Relaxed structures: R3m NiS(11-20) on Fm-3m Na2Te(110)

7 cells of NiS(11-20) on 3 of Na2Te(110), with [1-105] along [001]; the film is strained by −3.1% and −4.3% in the plane and +3.3% along its normal. The learned potential PET-MAD placed the film on the substrate, for up to three pairs of terminations. DFT then relaxed up to 6 Å on each side of the interface, with the rest of the substrate held and the rest of the film rigid, and the same atoms of each slab alone.

The interface (48 Na, 63 Ni, 63 S and 24 Te atoms), relaxed in r2SCAN+rVV10:
198
Lattice="0 7.2235 0 -15.3233 0 0 0 0 48" pbc="T T F"
Te -12.759 3.611 7.422
Te -7.651 3.611 7.422
Te -2.543 3.611 7.422
Na -15.314 1.986 7.484
Na -10.206 1.986 7.484
Na -5.098 1.986 7.484
Na -15.314 5.235 7.488
Na -10.206 5.235 7.488
Na -5.099 5.235 7.488
Te -10.217 0.002 9.862
Te -5.109 0.002 9.862
Te -0.001 0.002 9.862
Na -12.768 1.823 9.929
Na -7.66 1.823 9.929
Na -2.553 1.823 9.929
Na -12.77 5.4 9.926
Na -7.663 5.4 9.926
Na -2.555 5.4 9.926
Na -10.216 1.806 12.47
Na -5.108 1.806 12.47
Na 0 1.806 12.47
Te -12.769 3.612 12.47
Te -7.662 3.612 12.47
Te -2.554 3.612 12.47
Na -10.216 5.418 12.47
Na -5.108 5.418 12.47
Na 0 5.418 12.47
Te -10.216 0 15.024
Te -5.108 0 15.024
Te 0 0 15.024
Na -12.769 1.806 15.024
Na -7.662 1.806 15.024
Na -2.554 1.806 15.024
Na -12.769 5.418 15.024
Na -7.662 5.418 15.024
Na -2.554 5.418 15.024
Na -10.216 1.806 17.578
Na -5.108 1.806 17.578
Na 0 1.806 17.578
Te -12.769 3.612 17.578
Te -7.662 3.612 17.578
Te -2.554 3.612 17.578
Na -10.216 5.418 17.578
Na -5.108 5.418 17.578
Na 0 5.418 17.578
Te -10.216 0 20.132
Te -5.108 0 20.132
Te 0 0 20.132
Na -12.769 1.806 20.132
Na -7.662 1.806 20.132
Na -2.554 1.806 20.132
Na -12.769 5.418 20.132
Na -7.662 5.418 20.132
Na -2.554 5.418 20.132
Na -10.225 2.016 22.484
Na -5.1 5.22 22.497
Te -7.669 3.617 22.635
Na -10.307 5.504 22.612
Na -0.093 1.742 22.668
Te -2.535 3.536 22.659
Te -12.806 3.644 22.659
Na -0.06 5.314 22.681
Na -4.968 1.715 23.084
Na -12.951 1.479 24.877
Te -10.122 0.389 24.999
Na -8.445 5.031 25.176
Na -2.988 5.229 25.212
Te -5.787 6.609 25.247
Na -7.409 1.882 25.28
Te -0.305 6.928 25.26
Na -12.686 5.25 25.506
Na -1.753 2.303 25.722
S -4.643 3.007 26.065
S -14.195 3.096 26.615
S -4.165 7.009 27.094
S -7.854 3.402 27.436
S -12.546 0.31 27.481
S -1.548 4.501 27.505
S -10.163 5.37 27.461
Ni -10.346 0.511 27.641
Ni -1.26 6.678 27.727
Ni -3.905 1.821 27.777
Ni -12.488 2.511 27.855
Ni -5.703 3.655 27.889
Ni -14.706 4.797 27.868
Ni -7.991 5.573 27.93
S -8.406 0.356 28.665
S -1.884 1.344 28.657
S -12.827 4.432 28.9
S -10.642 2.299 29.021
Ni -7.206 2.061 29.128
Ni -0.728 3.127 29.129
Ni -9.398 4.035 29.12
Ni -11.569 6.202 29.099
Ni -5.057 7.207 29.119
Ni -13.767 0.936 29.227
S -4.011 3.426 29.194
Ni -2.829 5.196 29.151
S -6.244 5.447 29.157
S -14.996 6.463 29.23
Ni -10.056 0.439 30.282
Ni -3.512 1.478 30.296
Ni -12.419 2.561 30.384
Ni -5.807 3.554 30.421
Ni -14.495 4.529 30.417
Ni -1.48 6.723 30.372
Ni -8.033 5.617 30.46
S -5.864 1.35 30.638
S -14.692 2.345 30.638
S -10.226 5.499 30.692
S -3.648 6.563 30.693
S -12.295 0.4 30.752
S -8.032 3.47 30.756
S -1.398 4.556 30.773
S -9.07 0.859 32.271
S -2.514 1.892 32.275
S -11.28 2.92 32.306
S -4.714 3.944 32.327
S -13.458 4.981 32.31
S -6.904 6.019 32.331
S -0.34 7.051 32.326
Ni -6.846 0.962 32.66
Ni -0.279 1.994 32.66
Ni -9.035 3.026 32.66
Ni -2.468 4.057 32.66
Ni -11.224 5.089 32.66
Ni -4.657 6.121 32.66
Ni -13.413 7.153 32.66
Ni -1.704 0.488 33.952
S -5.055 0.736 33.954
Ni -10.46 1.52 33.952
S -13.811 1.767 33.954
Ni -3.893 2.552 33.952
S -7.244 2.799 33.954
Ni -12.649 3.584 33.952
S -0.677 3.831 33.954
Ni -6.082 4.616 33.952
S -9.433 4.863 33.954
Ni -14.838 5.648 33.952
S -2.866 5.895 33.954
Ni -8.271 6.68 33.952
S -11.622 6.927 33.954
Ni -6.846 0.963 35.249
Ni -0.279 1.995 35.249
Ni -9.035 3.027 35.249
Ni -2.468 4.059 35.249
Ni -11.224 5.09 35.249
Ni -4.657 6.122 35.249
Ni -13.413 7.154 35.249
S -9.086 0.865 35.608
S -2.519 1.897 35.608
S -11.275 2.929 35.608
S -4.708 3.961 35.608
S -13.464 4.993 35.608
S -6.897 6.025 35.608
S -0.33 7.057 35.608
S -12.373 0.329 37.214
S -5.806 1.361 37.214
S -14.562 2.393 37.214
S -7.995 3.425 37.214
S -1.427 4.457 37.214
S -10.184 5.489 37.214
S -3.616 6.521 37.214
Ni -10.137 0.436 37.52
Ni -3.57 1.468 37.52
Ni -12.326 2.5 37.52
Ni -5.759 3.532 37.52
Ni -14.515 4.564 37.52
Ni -7.948 5.596 37.52
Ni -1.381 6.628 37.52
Ni -13.727 0.992 38.844
Ni -7.16 2.024 38.844
Ni -0.592 3.056 38.844
Ni -9.349 4.088 38.844
Ni -2.781 5.119 38.844
Ni -11.538 6.151 38.844
Ni -4.971 7.183 38.844
S -8.368 0.265 38.902
S -1.801 1.297 38.902
S -10.557 2.329 38.902
S -3.99 3.361 38.902
S -12.746 4.393 38.902
S -6.179 5.424 38.902
S -14.935 6.456 38.902
Ni -10.195 0.476 40.044
Ni -3.628 1.508 40.044
Ni -12.384 2.54 40.044
Ni -5.817 3.572 40.044
Ni -14.573 4.604 40.044
Ni -8.006 5.636 40.044
Ni -1.439 6.668 40.044
S -12.314 0.38 40.592
S -5.747 1.412 40.592
S -14.504 2.444 40.592
S -7.936 3.476 40.592
S -1.369 4.508 40.592
S -10.125 5.54 40.592
S -3.558 6.572 40.592

The strained slab of R3m NiS(11-20) alone (63 Ni and 63 S atoms), relaxed in r2SCAN+rVV10:
126
Lattice="0 7.2235 0 -15.3233 0 0 0 0 26.88" pbc="T T F"
S -12.393 0.382 6.841
S -5.825 1.412 6.841
S -14.582 2.445 6.841
S -8.014 3.476 6.842
S -1.448 4.509 6.841
S -10.204 5.54 6.842
S -3.636 6.572 6.841
Ni -10.266 0.484 7.35
Ni -3.698 1.514 7.349
Ni -12.456 2.549 7.349
Ni -5.887 3.579 7.349
Ni -14.645 4.612 7.349
Ni -8.077 5.643 7.349
Ni -1.51 6.675 7.349
S -8.436 0.289 8.484
S -1.868 1.32 8.484
S -10.626 2.353 8.483
S -4.057 3.383 8.482
S -12.815 4.418 8.483
S -6.247 5.448 8.483
S -15.004 6.481 8.483
Ni -5.05 0 8.598
Ni -13.807 1.033 8.598
Ni -7.239 2.064 8.598
Ni -0.672 3.096 8.598
Ni -9.428 4.128 8.598
Ni -2.861 5.16 8.598
Ni -11.618 6.192 8.598
Ni -10.199 0.472 9.881
Ni -3.631 1.504 9.88
Ni -12.388 2.536 9.881
Ni -5.819 3.567 9.881
Ni -14.577 4.6 9.881
Ni -8.009 5.632 9.88
Ni -1.441 6.663 9.88
S -12.43 0.367 10.192
S -5.863 1.398 10.192
S -14.619 2.432 10.192
S -8.051 3.463 10.192
S -1.485 4.494 10.192
S -10.241 5.527 10.192
S -3.673 6.559 10.192
S -9.118 0.877 11.799
S -2.551 1.909 11.799
S -11.307 2.941 11.799
S -4.74 3.973 11.799
S -13.496 5.004 11.799
S -6.929 6.037 11.799
S -0.362 7.068 11.799
Ni -6.877 0.985 12.151
Ni -0.31 2.017 12.151
Ni -9.066 3.049 12.151
Ni -2.499 4.081 12.151
Ni -11.255 5.112 12.151
Ni -4.688 6.144 12.151
Ni -13.444 7.176 12.151
Ni -1.735 0.511 13.443
S -5.086 0.759 13.445
Ni -10.491 1.543 13.443
S -13.842 1.791 13.445
Ni -3.924 2.575 13.443
S -7.275 2.823 13.445
Ni -12.68 3.607 13.443
S -0.708 3.855 13.445
Ni -6.113 4.639 13.443
S -9.464 4.886 13.445
Ni -14.87 5.671 13.443
S -2.897 5.918 13.445
Ni -8.302 6.703 13.443
S -11.653 6.95 13.445
Ni -6.877 0.986 14.74
Ni -0.31 2.018 14.74
Ni -9.066 3.05 14.74
Ni -2.499 4.082 14.74
Ni -11.255 5.114 14.74
Ni -4.688 6.146 14.74
Ni -13.444 7.178 14.74
S -9.117 0.888 15.099
S -2.55 1.92 15.099
S -11.306 2.952 15.099
S -4.739 3.984 15.099
S -13.495 5.016 15.099
S -6.928 6.048 15.099
S -0.361 7.08 15.099
S -12.404 0.353 16.705
S -5.837 1.385 16.705
S -14.593 2.417 16.705
S -8.026 3.448 16.705
S -1.459 4.48 16.705
S -10.215 5.512 16.705
S -3.648 6.544 16.705
Ni -10.168 0.46 17.011
Ni -3.601 1.492 17.011
Ni -12.357 2.524 17.011
Ni -5.79 3.555 17.011
Ni -14.547 4.587 17.011
Ni -7.979 5.619 17.011
Ni -1.412 6.651 17.011
Ni -13.758 1.015 18.334
Ni -7.191 2.047 18.334
Ni -0.624 3.079 18.334
Ni -9.38 4.111 18.334
Ni -2.813 5.143 18.334
Ni -11.569 6.175 18.334
Ni -5.002 7.206 18.334
S -8.399 0.288 18.393
S -1.832 1.32 18.393
S -10.588 2.352 18.393
S -4.021 3.384 18.393
S -12.778 4.416 18.393
S -6.21 5.448 18.393
S -14.967 6.479 18.393
Ni -10.226 0.5 19.535
Ni -3.659 1.532 19.535
Ni -12.415 2.563 19.535
Ni -5.848 3.595 19.535
Ni -14.604 4.627 19.535
Ni -8.037 5.659 19.535
Ni -1.47 6.691 19.535
S -12.345 0.404 20.083
S -5.778 1.435 20.083
S -14.535 2.467 20.083
S -7.968 3.499 20.083
S -1.4 4.531 20.083
S -10.156 5.563 20.083
S -3.589 6.595 20.083

The interface (48 Na, 63 Ni, 63 S and 24 Te atoms), relaxed in r2SCAN+rVV10:
198
Lattice="0 7.2235 0 -15.3233 0 0 0 0 48" pbc="T T F"
Te -12.759 3.611 7.19
Te -7.651 3.611 7.19
Te -2.543 3.611 7.19
Na -15.314 1.986 7.252
Na -10.206 1.986 7.252
Na -5.098 1.986 7.252
Na -15.314 5.235 7.257
Na -10.206 5.235 7.257
Na -5.099 5.235 7.257
Te -10.217 0.002 9.63
Te -5.109 0.002 9.63
Te -0.001 0.002 9.63
Na -12.768 1.823 9.697
Na -7.66 1.823 9.697
Na -2.553 1.823 9.697
Na -12.77 5.4 9.694
Na -7.663 5.4 9.694
Na -2.555 5.4 9.694
Na -10.216 1.806 12.238
Na -5.108 1.806 12.238
Na 0 1.806 12.238
Te -12.769 3.612 12.238
Te -7.662 3.612 12.238
Te -2.554 3.612 12.238
Na -10.216 5.418 12.238
Na -5.108 5.418 12.238
Na 0 5.418 12.238
Te -10.216 0 14.792
Te -5.108 0 14.792
Te 0 0 14.792
Na -12.769 1.806 14.792
Na -7.662 1.806 14.792
Na -2.554 1.806 14.792
Na -12.769 5.418 14.792
Na -7.662 5.418 14.792
Na -2.554 5.418 14.792
Na -10.216 1.806 17.346
Na -5.108 1.806 17.346
Na 0 1.806 17.346
Te -12.769 3.612 17.346
Te -7.662 3.612 17.346
Te -2.554 3.612 17.346
Na -10.216 5.418 17.346
Na -5.108 5.418 17.346
Na 0 5.418 17.346
Te -10.216 0 19.9
Te -5.108 0 19.9
Te 0 0 19.9
Na -12.769 1.806 19.9
Na -7.662 1.806 19.9
Na -2.554 1.806 19.9
Na -12.769 5.418 19.9
Na -7.662 5.418 19.9
Na -2.554 5.418 19.9
Na -10.225 1.997 22.269
Na -5.09 5.264 22.276
Na -5.111 1.785 22.402
Te -7.656 3.617 22.436
Na -0.023 5.349 22.443
Na -10.222 5.428 22.433
Na -0.001 1.79 22.474
Te -2.543 3.509 22.485
Te -12.784 3.666 22.557
Te -10.021 0.26 24.677
Te -5.154 7.032 24.685
Na -2.666 5.351 24.91
Na -12.799 1.779 25.041
Na -7.696 5.415 24.998
Te -0.028 7.12 24.95
Na -7.451 1.839 25.087
Na -2.612 1.692 25.246
Na -12.622 5.55 25.438
Ni -9.947 0.2 27.21
Ni -1.067 6.449 27.176
S -14.423 2.602 27.293
S -7.917 3.61 27.289
S -1.4 4.358 27.346
S -5.658 1.637 27.36
S -10.211 5.356 27.4
S -3.172 6.815 27.423
S -12.075 0.529 27.48
Ni -14.7 4.643 27.892
Ni -5.896 3.699 27.958
Ni -8.196 5.642 27.954
Ni -12.458 2.546 28.13
Ni -3.675 1.534 28.16
S -8.505 0.545 28.882
S -15.034 6.752 28.922
S -6.207 5.794 28.969
S -4.03 3.704 29.082
S -12.824 4.715 29.067
S -1.811 1.718 29.206
S -10.617 2.717 29.217
Ni -6.272 0.839 29.389
Ni -14.926 1.817 29.374
Ni -8.438 2.876 29.391
Ni -4.009 6.051 29.37
Ni -12.862 7.063 29.432
Ni -1.865 3.913 29.5
Ni -10.632 4.908 29.521
Ni -1.037 0.292 30.73
S -4.466 0.591 30.727
Ni -9.816 1.308 30.726
S -6.66 2.636 30.672
S -0.076 3.685 30.739
Ni -5.462 4.442 30.725
Ni -14.222 5.464 30.741
S -2.27 5.781 30.673
Ni -7.638 6.476 30.696
S -11.04 6.789 30.665
S -13.229 1.59 30.793
Ni -3.272 2.373 30.816
Ni -12.039 3.376 30.835
S -8.836 4.708 30.773
Ni -6.248 0.797 31.983
Ni -15.017 1.836 32.009
Ni -8.415 2.841 32.001
Ni -1.867 3.918 32.039
Ni -10.628 4.951 32.044
Ni -4.04 5.967 31.987
Ni -12.784 6.969 32.01
S -8.473 0.67 32.341
S -6.281 5.851 32.339
S -1.907 1.736 32.399
S -10.643 2.77 32.409
S -4.119 3.806 32.374
S -12.868 4.813 32.385
S -15.031 6.882 32.365
S -11.767 0.191 33.949
S -5.2 1.223 33.949
S -13.956 2.255 33.949
S -7.389 3.286 33.949
S -0.822 4.318 33.949
S -9.578 5.35 33.949
S -3.011 6.382 33.949
Ni -9.527 0.287 34.31
Ni -2.959 1.319 34.31
Ni -11.715 2.351 34.31
Ni -5.148 3.383 34.31
Ni -13.905 4.415 34.31
Ni -7.337 5.447 34.31
Ni -0.77 6.479 34.31
S -7.735 0.061 35.605
Ni -13.14 0.846 35.602
S -1.168 1.093 35.605
Ni -6.573 1.877 35.602
S -9.924 2.125 35.605
Ni -0.006 2.909 35.602
S -3.357 3.157 35.605
Ni -8.762 3.941 35.602
S -12.113 4.189 35.605
Ni -2.195 4.973 35.602
S -5.546 5.221 35.605
Ni -10.951 6.005 35.602
S -14.302 6.253 35.605
Ni -4.384 7.037 35.602
Ni -9.541 0.292 36.877
Ni -2.974 1.324 36.877
Ni -11.73 2.356 36.877
Ni -5.163 3.388 36.877
Ni -13.919 4.42 36.877
Ni -7.352 5.452 36.877
Ni -0.785 6.483 36.877
S -11.736 0.131 37.241
S -5.168 1.163 37.241
S -13.925 2.195 37.241
S -7.357 3.227 37.241
S -0.79 4.259 37.241
S -9.546 5.291 37.241
S -2.979 6.323 37.241
S -8.91 0.907 38.911
S -2.343 1.939 38.911
S -11.099 2.971 38.911
S -4.532 4.003 38.911
S -13.288 5.035 38.911
S -6.721 6.067 38.911
S -0.154 7.099 38.911
Ni -5.576 0.554 39.299
Ni -14.332 1.586 39.299
Ni -7.765 2.618 39.299
Ni -1.198 3.65 39.299
Ni -9.954 4.682 39.299
Ni -3.387 5.714 39.299
Ni -12.143 6.746 39.299
Ni -1.921 0.176 40.034
Ni -10.678 1.208 40.034
Ni -4.111 2.24 40.034
Ni -12.867 3.272 40.034
Ni -6.3 4.304 40.034
Ni -15.056 5.336 40.034
Ni -8.489 6.367 40.034
S -4.009 0.119 40.81
S -12.765 1.151 40.81
S -6.198 2.183 40.81
S -14.954 3.214 40.81
S -8.387 4.246 40.81
S -1.82 5.278 40.81
S -10.576 6.31 40.81

The strained slab of R3m NiS(11-20) alone (63 Ni and 63 S atoms), relaxed in r2SCAN+rVV10:
126
Lattice="0 7.2235 0 -15.3233 0 0 0 0 26.88" pbc="T T F"
S -12.366 0.599 6.707
S -5.799 1.631 6.707
S -14.555 2.663 6.707
S -7.988 3.695 6.708
S -1.421 4.727 6.707
S -10.178 5.759 6.707
S -3.61 6.791 6.707
Ni -10.371 0.565 7.39
Ni -3.804 1.597 7.39
Ni -12.56 2.628 7.39
Ni -5.993 3.66 7.39
Ni -14.749 4.692 7.391
Ni -8.183 5.724 7.391
Ni -1.616 6.756 7.391
S -8.418 0.594 8.442
S -1.85 1.626 8.442
S -10.606 2.658 8.442
S -4.039 3.689 8.442
S -12.795 4.721 8.442
S -6.228 5.753 8.441
S -14.985 6.785 8.442
Ni -6.245 0.849 8.793
Ni -15.001 1.881 8.793
Ni -8.434 2.913 8.793
Ni -1.867 3.945 8.793
Ni -10.623 4.977 8.793
Ni -4.056 6.009 8.793
Ni -12.812 7.041 8.793
Ni -1.074 0.287 10.136
S -4.47 0.588 10.088
Ni -9.831 1.319 10.136
S -13.226 1.62 10.088
Ni -3.263 2.351 10.136
S -6.659 2.652 10.088
Ni -12.02 3.383 10.136
S -0.091 3.684 10.088
Ni -5.452 4.415 10.136
S -8.848 4.715 10.088
Ni -14.209 5.447 10.136
S -2.281 5.747 10.088
Ni -7.641 6.479 10.136
S -11.037 6.779 10.088
Ni -6.236 0.794 11.378
Ni -14.992 1.826 11.378
Ni -8.425 2.858 11.378
Ni -1.858 3.89 11.378
Ni -10.614 4.922 11.378
Ni -4.047 5.954 11.378
Ni -12.803 6.986 11.378
S -8.473 0.682 11.745
S -1.906 1.714 11.745
S -10.662 2.746 11.745
S -4.095 3.777 11.745
S -12.851 4.809 11.745
S -6.284 5.841 11.745
S -15.04 6.873 11.745
S -11.771 0.175 13.319
S -5.204 1.207 13.319
S -13.96 2.239 13.319
S -7.393 3.271 13.319
S -0.826 4.303 13.319
S -9.582 5.335 13.319
S -3.015 6.367 13.319
Ni -9.53 0.272 13.679
Ni -2.963 1.304 13.679
Ni -11.72 2.336 13.679
Ni -5.152 3.367 13.679
Ni -13.909 4.399 13.679
Ni -7.341 5.431 13.679
Ni -0.774 6.463 13.679
S -7.739 0.046 14.974
Ni -13.145 0.83 14.972
S -1.172 1.078 14.974
Ni -6.577 1.862 14.972
S -9.928 2.11 14.974
Ni -0.01 2.894 14.972
S -3.361 3.141 14.974
Ni -8.767 3.926 14.972
S -12.117 4.173 14.974
Ni -2.199 4.958 14.972
S -5.55 5.205 14.974
Ni -10.956 5.99 14.972
S -14.306 6.237 14.974
Ni -4.388 7.022 14.972
Ni -9.545 0.277 16.247
Ni -2.978 1.308 16.247
Ni -11.734 2.34 16.247
Ni -5.167 3.372 16.247
Ni -13.923 4.404 16.247
Ni -7.356 5.436 16.247
Ni -0.789 6.468 16.247
S -11.739 0.116 16.61
S -5.172 1.148 16.61
S -13.929 2.179 16.61
S -7.362 3.211 16.61
S -0.794 4.243 16.61
S -9.55 5.275 16.61
S -2.983 6.307 16.61
S -8.914 0.892 18.281
S -2.347 1.924 18.281
S -11.103 2.956 18.281
S -4.536 3.988 18.281
S -13.292 5.02 18.281
S -6.725 6.052 18.281
S -0.158 7.084 18.281
Ni -5.58 0.539 18.669
Ni -14.336 1.571 18.669
Ni -7.769 2.603 18.669
Ni -1.202 3.635 18.669
Ni -9.958 4.667 18.669
Ni -3.391 5.698 18.669
Ni -12.147 6.73 18.669
Ni -1.925 0.161 19.403
Ni -10.682 1.192 19.403
Ni -4.115 2.224 19.403
Ni -12.871 3.256 19.403
Ni -6.304 4.288 19.403
Ni -15.06 5.32 19.403
Ni -8.493 6.352 19.403
S -4.013 0.103 20.18
S -12.769 1.135 20.18
S -6.202 2.167 20.18
S -14.958 3.199 20.18
S -8.391 4.231 20.18
S -1.824 5.263 20.18
S -10.58 6.295 20.18

The interface (48 Na, 63 Ni, 63 S and 24 Te atoms), relaxed in r2SCAN+rVV10:
198
Lattice="0 7.2235 0 -15.3233 0 0 0 0 48" pbc="T T F"
Te -12.759 3.611 7.295
Te -7.651 3.611 7.295
Te -2.543 3.611 7.295
Na -15.314 1.986 7.358
Na -10.206 1.986 7.358
Na -5.098 1.986 7.358
Na -15.314 5.235 7.362
Na -10.206 5.235 7.362
Na -5.099 5.235 7.362
Te -10.217 0.002 9.736
Te -5.109 0.002 9.736
Te -0.001 0.002 9.736
Na -12.768 1.823 9.803
Na -7.66 1.823 9.803
Na -2.553 1.823 9.803
Na -12.77 5.4 9.8
Na -7.663 5.4 9.8
Na -2.555 5.4 9.8
Na -10.216 1.806 12.344
Na -5.108 1.806 12.344
Na 0 1.806 12.344
Te -12.769 3.612 12.344
Te -7.662 3.612 12.344
Te -2.554 3.612 12.344
Na -10.216 5.418 12.344
Na -5.108 5.418 12.344
Na 0 5.418 12.344
Te -10.216 0 14.898
Te -5.108 0 14.898
Te 0 0 14.898
Na -12.769 1.806 14.898
Na -7.662 1.806 14.898
Na -2.554 1.806 14.898
Na -12.769 5.418 14.898
Na -7.662 5.418 14.898
Na -2.554 5.418 14.898
Na -10.216 1.806 17.452
Na -5.108 1.806 17.452
Na 0 1.806 17.452
Te -12.769 3.612 17.452
Te -7.662 3.612 17.452
Te -2.554 3.612 17.452
Na -10.216 5.418 17.452
Na -5.108 5.418 17.452
Na 0 5.418 17.452
Te -10.216 0 20.005
Te -5.108 0 20.005
Te 0 0 20.005
Na -12.769 1.806 20.005
Na -7.662 1.806 20.005
Na -2.554 1.806 20.005
Na -12.769 5.418 20.005
Na -7.662 5.418 20.005
Na -2.554 5.418 20.005
Na -5.108 5.261 22.349
Na -10.179 1.978 22.436
Na -5.134 1.811 22.468
Na -0.041 1.787 22.602
Te -2.543 3.541 22.579
Te -7.674 3.647 22.554
Te -12.767 3.686 22.601
Na -0.021 5.373 22.62
Na -10.177 5.521 22.622
Te -5.26 7.043 24.69
Na -12.784 1.65 24.841
Te -10.03 0.373 25.028
Na -2.776 5.439 25.04
Na -7.424 1.884 25.194
Na -7.75 5.392 25.208
Na -2.727 1.701 25.256
Te -0.107 7.078 25.265
Na -12.576 5.38 25.422
S -14.124 2.865 26.98
S -1.584 3.939 27.024
S -12.621 0.436 27.311
S -5.131 1.638 27.285
S -10.084 5.4 27.383
Ni -0.321 5.635 27.486
Ni -9.642 0.274 27.643
S -7.788 3.336 27.59
S -3.153 6.589 27.666
Ni -14.729 0.789 27.874
Ni -12.297 2.414 28.044
Ni -13.599 4.523 28.142
Ni -3.122 1.444 28.206
Ni -5.598 3.609 28.155
Ni -7.921 5.498 28.195
Ni -0.357 3.289 28.689
Ni -11.907 6.153 28.707
Ni -4.902 0.013 28.81
Ni -6.776 1.674 28.803
Ni -2.33 4.931 28.777
S -10.399 1.862 28.913
Ni -9.651 3.853 28.899
S -8.146 0.141 29.135
S -1.193 1.357 29.084
S -5.993 5.442 29.118
S -14.287 6.298 29.125
S -3.707 3.337 29.187
S -11.835 4.129 29.373
S -4.192 0.45 30.828
S -6.413 2.451 30.832
S -15.043 3.597 30.75
S -8.678 4.496 30.84
S -1.952 5.643 30.769
S -10.875 6.621 30.82
S -13.03 1.412 30.88
Ni -1.964 0.628 31.124
Ni -10.838 1.577 31.179
Ni -4.247 2.667 31.228
Ni -12.892 3.632 31.235
Ni -6.473 4.715 31.17
Ni -15.116 5.786 31.18
Ni -8.675 6.752 31.176
S -9.005 1.393 32.41
S -2.403 2.452 32.407
Ni -1.215 4.225 32.429
S -4.626 4.525 32.412
Ni -3.396 6.286 32.413
S -6.832 6.555 32.408
Ni -12.204 0.094 32.5
S -0.224 0.38 32.459
Ni -5.619 1.098 32.471
Ni -14.382 2.169 32.465
Ni -7.815 3.165 32.469
S -11.14 3.428 32.511
Ni -10.021 5.247 32.477
S -13.348 5.516 32.464
Ni -2.007 0.576 33.741
Ni -10.763 1.607 33.741
Ni -4.196 2.639 33.741
Ni -12.952 3.671 33.741
Ni -6.385 4.703 33.741
Ni -15.141 5.735 33.741
Ni -8.574 6.767 33.741
S -4.247 0.478 34.1
S -13.003 1.51 34.1
S -6.436 2.542 34.1
S -15.192 3.574 34.1
S -8.625 4.606 34.1
S -2.058 5.638 34.1
S -10.814 6.669 34.1
S -0.964 0.994 35.684
S -9.72 2.026 35.684
S -3.153 3.058 35.684
S -11.909 4.09 35.684
S -5.342 5.122 35.684
S -14.098 6.154 35.684
S -7.531 7.185 35.684
Ni -5.309 0.075 36.052
Ni -14.065 1.107 36.052
Ni -7.498 2.139 36.052
Ni -0.931 3.171 36.052
Ni -9.687 4.203 36.052
Ni -3.12 5.235 36.052
Ni -11.876 6.267 36.052
Ni -8.865 0.59 37.325
S -12.289 0.892 37.314
Ni -2.298 1.622 37.325
S -5.722 1.924 37.314
Ni -11.054 2.654 37.325
S -14.478 2.956 37.314
Ni -4.487 3.686 37.325
S -7.911 3.988 37.314
Ni -13.243 4.717 37.325
S -1.344 5.02 37.314
Ni -6.676 5.749 37.325
S -10.1 6.052 37.314
Ni -0.109 6.781 37.325
S -3.533 7.084 37.314
Ni -5.293 0.128 38.67
Ni -14.049 1.16 38.67
Ni -7.482 2.192 38.67
Ni -0.915 3.224 38.67
Ni -9.671 4.256 38.67
Ni -3.104 5.288 38.67
Ni -11.86 6.32 38.67
S -0.884 0.883 39.026
S -9.64 1.915 39.026
S -3.073 2.947 39.026
S -11.83 3.978 39.026
S -5.262 5.01 39.026
S -14.019 6.042 39.026
S -7.452 7.074 39.026
Ni -2.829 0.901 40.059
Ni -11.585 1.933 40.059
Ni -5.018 2.964 40.059
Ni -13.774 3.996 40.059
Ni -7.207 5.028 40.059
Ni -0.64 6.06 40.059
Ni -9.396 7.092 40.059
S -4.821 0.944 40.713
S -13.577 1.976 40.713
S -7.01 3.008 40.713
S -0.443 4.04 40.713
S -9.199 5.072 40.713
S -2.632 6.104 40.713
S -11.388 7.136 40.713
